Relaxed surfaces of ZnRhPd3In3 (R-3m)

Miller indices refer to the conventional cell with roughly a = 9.0 Å, c = 5.5 Å. A slab's termination, or an adsorbate's site, needn't be the most stable one. Unless it was free, the lattice is the bulk crystal's, which may come from another functional.

A (10-11) slab (9 In, 9 Pd, 3 Rh and 3 Zn atoms), relaxed in r2SCAN with the first 8 atoms held:
24
Lattice="5.5412 0 0 -1.8422 5.226 0 0 0 25.6694" pbc="T T F"
Pd 0.921 1.301 11.702
In 3.692 1.301 11.702
In 0 3.914 11.702
Rh 2.771 3.914 11.702
Zn 1.842 2.603 13.968
Pd 4.613 2.603 13.968
Pd 0.921 5.216 13.968
In 3.692 5.216 13.968
In 3.664 1.313 6.989
In 0.02 3.892 6.989
Pd 2.819 3.983 7.322
Rh 0.871 1.23 7.44
In 1.853 2.618 9.447
Pd 4.608 2.623 9.44
Pd 0.942 5.218 9.44
Zn 3.691 5.214 9.499
Rh 0.933 1.318 16.1
Pd 2.771 3.914 16.222
In 3.68 1.323 16.259
In 0.025 3.91 16.259
Zn 0.03 0.043 18.337
Pd 2.774 0.013 18.426
Pd -0.91 2.62 18.426
In 1.861 2.63 18.755

A (11-20) slab (9 In, 9 Pd, 3 Rh and 3 Zn atoms), relaxed in r2SCAN with the first 8 atoms held:
24
Lattice="5.5412 0 0 -1.8567 5.2363 0 0 0 25.6473" pbc="T T F"
In 0 0 11.693
Rh 2.771 0 11.693
Pd -0.928 2.618 11.693
Zn 1.842 2.618 11.693
Pd 0.921 1.309 13.954
In 3.692 1.309 13.954
In -0.007 3.927 13.954
Pd 2.763 3.927 13.954
In 1.842 2.618 6.894
Zn 0 0 7.247
Pd 2.771 0 7.244
Rh -0.928 2.618 7.37
In 3.679 1.3 9.441
In 0.005 3.936 9.441
Pd 0.942 1.332 9.457
Pd 2.743 3.904 9.457
Rh -0.928 2.618 16.133
Zn 0 0 16.172
Pd 2.771 0 16.224
In 1.842 2.618 16.237
Pd 0.861 1.232 18.317
Pd 2.824 4.004 18.317
In 3.665 1.333 18.605
In 0.019 3.903 18.605

A (01-12) slab (12 In, 12 Pd, 4 Rh and 4 Zn atoms), relaxed in r2SCAN with the first 12 atoms held:
32
Lattice="5.5412 0 0 0 9.0458 0 0 0 24.8125" pbc="T T F"
Pd 2.763 2.261 11.097
In 5.534 2.261 11.097
Pd 2.763 6.784 11.097
In 5.534 6.784 11.097
Pd 0.914 0 12.406
Zn 3.684 0 12.406
Rh 0.914 4.523 12.406
In 3.684 4.523 12.406
In 1.835 2.261 13.715
Pd 4.606 2.261 13.715
In 1.835 6.784 13.715
Pd 4.606 6.784 13.715
Pd 2.842 0 7.492
Zn 0.113 0 7.576
In 3.733 2.42 8.291
In 3.733 6.626 8.291
Pd 0.979 2.255 8.595
Pd 0.979 6.79 8.595
Pd 4.74 4.523 9.711
Zn 1.869 4.523 9.767
In 1.861 0 9.885
Rh 4.604 0 9.965
Zn 5.514 4.523 14.847
Rh 2.772 0 14.94
Pd 2.723 4.523 14.956
In 0.008 0 15.202
Pd 0.824 2.394 16.201
Pd 0.824 6.652 16.201
In 3.599 2.119 16.505
In 3.599 6.927 16.505
Rh 4.544 4.523 17.132
In 1.715 4.523 17.653

A (11-23) slab (18 In, 18 Pd, 6 Rh and 6 Zn atoms), relaxed in r2SCAN with the first 24 atoms held:
48
Lattice="5.5412 0 0 -1.8422 13.819 0 0 0 25.4798" pbc="T T F"
Zn 1.842 3.945 10.598
Pd 4.613 3.945 10.598
Pd 0.921 10.855 10.598
In 3.692 10.855 10.598
In -0.007 1.476 11.455
Pd 2.763 1.476 11.455
Rh -0.928 8.386 11.455
In 1.842 8.386 11.455
In -0.007 5.917 12.311
Pd 2.763 5.917 12.311
Pd -0.928 12.827 12.311
Zn 1.842 12.827 12.311
Rh 0.914 3.449 13.168
In 3.684 3.449 13.168
In -0.007 10.358 13.168
Pd 2.763 10.358 13.168
In 1.835 0.98 14.025
Pd 4.606 0.98 14.025
Pd 0.914 7.89 14.025
Zn 3.684 7.89 14.025
In 1.835 5.421 14.882
Pd 4.606 5.421 14.882
Rh 0.914 12.331 14.882
In 3.684 12.331 14.882
Pd 1.008 13.684 7.477
Zn -1.747 13.663 7.577
In 1.918 11.154 7.786
Pd -0.841 11.253 8.152
In 3.689 2.122 8.738
Pd 0.929 1.933 8.995
Zn 0.047 8.858 9.005
Pd 2.837 8.872 8.975
In 3.682 6.318 9.533
Pd 0.922 6.45 9.822
In 0.002 13.296 9.82
Rh 2.737 13.3 9.928
Zn -0.008 3.002 15.575
Pd -1.018 9.755 15.612
Pd 2.737 2.965 15.655
In 1.788 9.955 15.97
Rh 2.755 7.414 16.348
Pd 0.821 0.629 16.483
In 3.61 0.325 16.765
In -0.039 7.506 16.782
Pd 0.806 4.954 17.301
In 3.584 5.106 17.628
Rh 4.537 2.612 17.793
In 1.689 2.532 18.265
